Relaxed structures from a DFT study of Al(CH2CHCH2)(C2H5)2 adsorbed on Al/Rh-terminated RhAl(110)

They can include metastable forms and reference structures, such as a clean host or a free molecule. Learned potentials proposed many of the starting structures, and made any amorphous part.

A slab (Al33C7H15Rh32), relaxed in rev-vdW-DF2 with the first 32 atoms held:
87
Lattice="10.3569 0 0 -3.4523 9.7646 0 0 0 25" pbc="T T F"
Rh 0.863 1.221 6
Al 3.452 1.221 6
Rh 6.042 1.221 6
Al 8.631 1.221 6
Al 0 3.662 6
Rh 2.589 3.662 6
Al 5.178 3.662 6
Rh 7.768 3.662 6
Rh -0.863 6.103 6
Al 1.726 6.103 6
Rh 4.315 6.103 6
Al 6.905 6.103 6
Al -1.726 8.544 6
Rh 0.863 8.544 6
Al 3.452 8.544 6
Rh 6.042 8.544 6
Al 0 0 8.114
Rh 2.589 0 8.114
Al 5.178 0 8.114
Rh 7.768 0 8.114
Rh -0.863 2.441 8.114
Al 1.726 2.441 8.114
Rh 4.315 2.441 8.114
Al 6.905 2.441 8.114
Al -1.726 4.882 8.114
Rh 0.863 4.882 8.114
Al 3.452 4.882 8.114
Rh 6.042 4.882 8.114
Rh -2.589 7.324 8.114
Al 0 7.324 8.114
Rh 2.589 7.324 8.114
Al 5.179 7.324 8.114
Rh 0.853 1.216 10.238
Rh 6.043 1.218 10.182
Rh 7.8 3.636 10.201
Rh 2.587 3.664 10.177
Al 5.181 3.666 10.239
Rh -0.85 6.097 10.172
Al 1.737 6.112 10.243
Rh 4.314 6.103 10.177
Al 6.895 6.094 10.226
Al 3.449 8.536 10.231
Rh 6.04 8.55 10.189
Rh 0.829 8.569 10.208
Al 3.454 1.224 10.268
Al 8.632 1.226 10.283
Al 0.002 3.661 10.266
Al -1.727 8.54 10.262
Rh 4.322 2.466 12.249
Rh 0.882 4.9 12.247
Rh 6.041 4.883 12.238
Rh 7.759 7.275 12.221
Rh 2.599 7.35 12.241
Rh 7.778 0.016 12.286
Al 1.744 2.466 12.328
Al 5.207 0.005 12.411
Al 6.876 2.456 12.413
Al 8.61 4.895 12.38
Al 0.022 7.315 12.387
Al 6.923 9.708 12.413
Rh -0.878 9.76 12.415
Rh -0.866 2.491 12.479
Al 3.474 4.917 12.462
Al 5.163 7.315 12.462
Al 8.925 0.855 14.412
C 1.786 0.4 14.525
H 0.213 3.631 14.596
C -0.483 9.391 14.573
H 1.919 1.47 14.745
C -0.68 2.994 14.706
H 7.3 8.532 14.767
H 3.902 0.112 14.875
H -0.566 8.343 14.875
C -3.035 9.634 14.852
H 8.476 4.803 14.976
H 7.58 3.336 15.347
H -0.282 2.234 15.421
C 8.578 3.795 15.414
H 3.525 8.371 15.486
H 0.227 0.086 15.927
H 6.803 1.112 15.853
C 7.763 0.587 16.004
C 4.05 8.87 16.317
H 8.815 3.928 16.484
H 4.987 8.313 16.483
H 8.243 1.079 16.871
H 3.435 8.74 17.223

A slab (Al33C7H15Rh32), relaxed in rev-vdW-DF2 with the first 32 atoms held:
87
Lattice="10.3569 0 0 -3.4523 9.7646 0 0 0 25" pbc="T T F"
Rh 0.863 1.221 6
Al 3.452 1.221 6
Rh 6.042 1.221 6
Al 8.631 1.221 6
Al 0 3.662 6
Rh 2.589 3.662 6
Al 5.178 3.662 6
Rh 7.768 3.662 6
Rh -0.863 6.103 6
Al 1.726 6.103 6
Rh 4.315 6.103 6
Al 6.905 6.103 6
Al -1.726 8.544 6
Rh 0.863 8.544 6
Al 3.452 8.544 6
Rh 6.042 8.544 6
Al 0 0 8.114
Rh 2.589 0 8.114
Al 5.178 0 8.114
Rh 7.768 0 8.114
Rh -0.863 2.441 8.114
Al 1.726 2.441 8.114
Rh 4.315 2.441 8.114
Al 6.905 2.441 8.114
Al -1.726 4.882 8.114
Rh 0.863 4.882 8.114
Al 3.452 4.882 8.114
Rh 6.042 4.882 8.114
Rh -2.589 7.324 8.114
Al 0 7.324 8.114
Rh 2.589 7.324 8.114
Al 5.179 7.324 8.114
Rh 0.828 1.242 10.2
Al 3.448 1.208 10.226
Rh 6.049 1.221 10.192
Rh 7.766 3.649 10.239
Rh 2.579 3.671 10.172
Rh -0.859 6.101 10.176
Al 1.731 6.117 10.243
Rh 4.349 6.08 10.206
Al -1.722 8.548 10.239
Rh 0.864 8.542 10.177
Al 3.445 8.539 10.231
Rh 6.038 8.544 10.182
Al 8.635 1.223 10.285
Al -0.002 3.663 10.266
Al 5.175 3.659 10.261
Al 6.907 6.106 10.264
Rh 2.592 -0.001 12.238
Rh 4.272 2.417 12.219
Rh 0.873 4.905 12.247
Rh -2.567 7.337 12.247
Rh 2.612 7.341 12.241
Rh 7.781 0.015 12.291
Al -1.709 4.905 12.325
Al 1.745 2.425 12.38
Al 6.845 2.442 12.43
Al 3.437 4.899 12.385
Rh 6.04 4.872 12.407
Al 5.173 7.354 12.408
Al -3.428 9.742 12.413
Rh -0.813 2.454 12.481
Al 0.026 7.356 12.459
Al 1.727 9.747 12.465
Al 8.18 1.354 14.412
C 6.689 4.262 14.508
H -0.074 3.856 14.593
C 5.565 5.117 14.565
C -0.398 2.807 14.698
H 7.653 4.742 14.732
H 5.608 2.412 14.758
C 6.643 2.795 14.826
H 4.606 4.687 14.869
H 5.713 6.155 14.87
H 1.695 2.221 14.969
H 0.573 0.927 15.368
C 0.705 2.019 15.414
H 9.103 2.939 15.4
H 4.708 8.016 15.395
H 6.366 8.572 15.694
H 6.928 2.681 15.895
C 8.253 0.3 16.101
C 5.329 8.63 16.068
H 7.202 0.287 16.449
H 0.765 2.306 16.479
H 8.806 0.896 16.851
H 5.311 8.151 17.062

A slab (Al33C7H15Rh32), relaxed in rev-vdW-DF2 with the first 32 atoms held:
87
Lattice="10.3569 0 0 -3.4523 9.7646 0 0 0 25" pbc="T T F"
Rh 0.863 1.221 6
Al 3.452 1.221 6
Rh 6.042 1.221 6
Al 8.631 1.221 6
Al 0 3.662 6
Rh 2.589 3.662 6
Al 5.178 3.662 6
Rh 7.768 3.662 6
Rh -0.863 6.103 6
Al 1.726 6.103 6
Rh 4.315 6.103 6
Al 6.905 6.103 6
Al -1.726 8.544 6
Rh 0.863 8.544 6
Al 3.452 8.544 6
Rh 6.042 8.544 6
Al 0 0 8.114
Rh 2.589 0 8.114
Al 5.178 0 8.114
Rh 7.768 0 8.114
Rh -0.863 2.441 8.114
Al 1.726 2.441 8.114
Rh 4.315 2.441 8.114
Al 6.905 2.441 8.114
Al -1.726 4.882 8.114
Rh 0.863 4.882 8.114
Al 3.452 4.882 8.114
Rh 6.042 4.882 8.114
Rh -2.589 7.324 8.114
Al 0 7.324 8.114
Rh 2.589 7.324 8.114
Al 5.179 7.324 8.114
Rh 0.834 1.246 10.201
Al 3.463 1.228 10.24
Rh 6.052 1.213 10.181
Rh 7.802 3.634 10.217
Rh 2.581 3.667 10.175
Al 5.176 3.656 10.247
Rh -0.893 6.122 10.204
Al 1.727 6.104 10.245
Rh 4.317 6.098 10.183
Rh 0.865 8.544 10.181
Al 3.443 8.527 10.223
Rh 6.063 8.532 10.19
Al 8.635 1.229 10.27
Al -0.001 3.663 10.28
Al 6.9 6.103 10.274
Al -1.72 8.551 10.263
Rh 2.612 0.029 12.24
Rh 0.861 4.904 12.244
Al 0.018 0 12.326
Rh 4.311 2.443 12.252
Rh 6.033 4.865 12.252
Rh 2.599 7.337 12.254
Rh 4.325 9.758 12.256
Al 6.863 2.429 12.419
Al 1.761 2.456 12.389
Al 3.449 4.877 12.446
Al 8.619 4.882 12.366
Al 5.155 7.324 12.4
Rh 7.752 7.336 12.402
Al 0.036 7.353 12.383
Al 5.197 0.019 12.486
Rh -0.853 2.444 12.548
Al 8.538 0.86 14.459
C -0.419 2.799 14.73
H 0.662 3.01 14.719
C 7.715 7.236 14.678
H -1.613 6.89 14.807
H -0.746 4.924 14.97
H 6.951 6.513 14.978
C -2.865 8.585 14.995
H -1.979 9.237 14.985
H 8.133 3.97 15.245
C -1.133 3.982 15.392
H 2.264 9.527 15.392
H -0.427 1.949 15.451
H 6.546 2.181 15.46
C 6.265 9.168 15.463
H 5.487 8.423 15.691
C 7.171 1.35 15.834
H 9.916 0.047 16.338
C 6.264 0.185 16.252
H -0.946 4.009 16.481
H 7.698 1.749 16.722
H 3.385 9.119 16.697
H 5.509 0.49 16.995

A slab (Al33C7H15Rh32), relaxed in rev-vdW-DF2 with the first 32 atoms held:
87
Lattice="10.3569 0 0 -3.4523 9.7646 0 0 0 25" pbc="T T F"
Rh 0.863 1.221 6
Al 3.452 1.221 6
Rh 6.042 1.221 6
Al 8.631 1.221 6
Al 0 3.662 6
Rh 2.589 3.662 6
Al 5.178 3.662 6
Rh 7.768 3.662 6
Rh -0.863 6.103 6
Al 1.726 6.103 6
Rh 4.315 6.103 6
Al 6.905 6.103 6
Al -1.726 8.544 6
Rh 0.863 8.544 6
Al 3.452 8.544 6
Rh 6.042 8.544 6
Al 0 0 8.114
Rh 2.589 0 8.114
Al 5.178 0 8.114
Rh 7.768 0 8.114
Rh -0.863 2.441 8.114
Al 1.726 2.441 8.114
Rh 4.315 2.441 8.114
Al 6.905 2.441 8.114
Al -1.726 4.882 8.114
Rh 0.863 4.882 8.114
Al 3.452 4.882 8.114
Rh 6.042 4.882 8.114
Rh -2.589 7.324 8.114
Al 0 7.324 8.114
Rh 2.589 7.324 8.114
Al 5.179 7.324 8.114
Rh 0.864 1.216 10.174
Rh 5.999 1.24 10.223
Al 8.64 1.235 10.227
Rh 2.616 3.64 10.204
Al -0.003 3.661 10.243
Rh 7.762 3.665 10.176
Rh -0.86 6.101 10.182
Rh 4.293 6.119 10.201
Al 6.911 6.102 10.243
Al -1.734 8.528 10.218
Rh 0.897 8.529 10.219
Rh 6.045 8.541 10.174
Al 3.45 1.226 10.276
Al 5.179 3.658 10.274
Al 1.725 6.105 10.266
Al 3.459 8.551 10.259
Rh 7.811 0.047 12.212
Rh 0.856 4.875 12.247
Rh 6.045 4.895 12.243
Rh -2.582 7.337 12.249
Rh -0.876 9.759 12.249
Rh -0.867 2.451 12.251
Al 3.446 4.882 12.331
Al 1.67 2.424 12.403
Al 6.927 2.465 12.389
Al -0.017 7.334 12.398
Al 5.227 7.338 12.378
Rh 2.639 7.351 12.415
Al 1.759 9.753 12.433
Al 0.016 0.015 12.478
Rh 4.276 2.45 12.503
Al -1.726 4.886 12.454
Al 3.605 0.711 14.403
C 3.342 7.269 14.533
C 2.095 7.938 14.539
H 6.402 0.144 14.667
H 5.195 3.527 14.673
C 4.351 2.827 14.765
H 1.226 7.339 14.844
H 4.231 7.867 14.766
C 1.969 9.411 14.799
H 2.804 4.373 14.889
H 3.399 6.238 14.882
H -2.876 9.481 15.284
H 4.802 2.075 15.458
C 3.183 3.521 15.475
H 2.312 2.866 15.62
H 0.65 1.415 15.768
H 1.72 9.54 15.874
C 2.535 0.3 16.039
C 1.008 0.406 16.029
H -0.636 9.016 16.261
H 3.485 3.896 16.469
H 2.954 0.899 16.87
H 0.567 0.144 17.005

A slab (Al33C7H15Rh32), relaxed in rev-vdW-DF2 with the first 32 atoms held:
87
Lattice="10.3569 0 0 -3.4523 9.7646 0 0 0 25" pbc="T T F"
Rh 0.863 1.221 6
Al 3.452 1.221 6
Rh 6.042 1.221 6
Al 8.631 1.221 6
Al 0 3.662 6
Rh 2.589 3.662 6
Al 5.178 3.662 6
Rh 7.768 3.662 6
Rh -0.863 6.103 6
Al 1.726 6.103 6
Rh 4.315 6.103 6
Al 6.905 6.103 6
Al -1.726 8.544 6
Rh 0.863 8.544 6
Al 3.452 8.544 6
Rh 6.042 8.544 6
Al 0 0 8.114
Rh 2.589 0 8.114
Al 5.178 0 8.114
Rh 7.768 0 8.114
Rh -0.863 2.441 8.114
Al 1.726 2.441 8.114
Rh 4.315 2.441 8.114
Al 6.905 2.441 8.114
Al -1.726 4.882 8.114
Rh 0.863 4.882 8.114
Al 3.452 4.882 8.114
Rh 6.042 4.882 8.114
Rh -2.589 7.324 8.114
Al 0 7.324 8.114
Rh 2.589 7.324 8.114
Al 5.179 7.324 8.114
Rh 0.864 1.219 10.18
Al 3.454 1.237 10.245
Rh 6.073 1.2 10.198
Al 0.002 3.663 10.244
Rh 2.591 3.662 10.18
Al 5.174 3.653 10.233
Rh 7.763 3.664 10.186
Rh -0.901 6.128 10.207
Al 1.724 6.096 10.242
Rh 4.316 6.101 10.183
Rh 0.854 8.549 10.177
Rh 6.053 8.531 10.219
Al 8.633 1.223 10.28
Al 6.911 6.104 10.277
Al -1.732 8.548 10.271
Al 3.449 8.541 10.252
Rh 2.588 0.023 12.249
Rh 4.338 2.465 12.249
Rh 0.861 4.881 12.243
Rh 2.564 7.326 12.245
Rh -0.845 2.457 12.261
Rh 6.052 4.899 12.287
Al 5.156 7.312 12.337
Al -0.005 0.032 12.362
Al 5.146 0.036 12.357
Al 6.912 2.46 12.433
Al -1.707 4.866 12.412
Al 0.013 7.307 12.371
Rh 4.32 9.737 12.393
Al 1.749 2.472 12.453
Al 3.45 4.875 12.462
Rh -2.568 7.358 12.52
Al 6.526 6.152 14.445
H 2.983 7.972 14.561
H -1.82 8.801 14.633
C -2.029 7.72 14.699
C 4.022 8.306 14.721
C 4.243 9.698 14.656
H 6.825 0.576 14.822
H 0.121 7.367 14.905
H 8.621 0.322 15.09
H -0.839 5.93 15.247
C 4.941 7.307 15.251
H 5.602 3.303 15.448
C -0.831 7.025 15.35
H 7.491 7.725 15.431
H 4.371 6.444 15.635
H 7.91 4.368 15.677
C 6.994 4.924 15.948
H 5.539 7.753 16.065
C 5.884 3.928 16.312
H -0.779 7.261 16.428
H 4.965 4.436 16.646
H 7.26 5.531 16.834
H 6.189 3.251 17.128
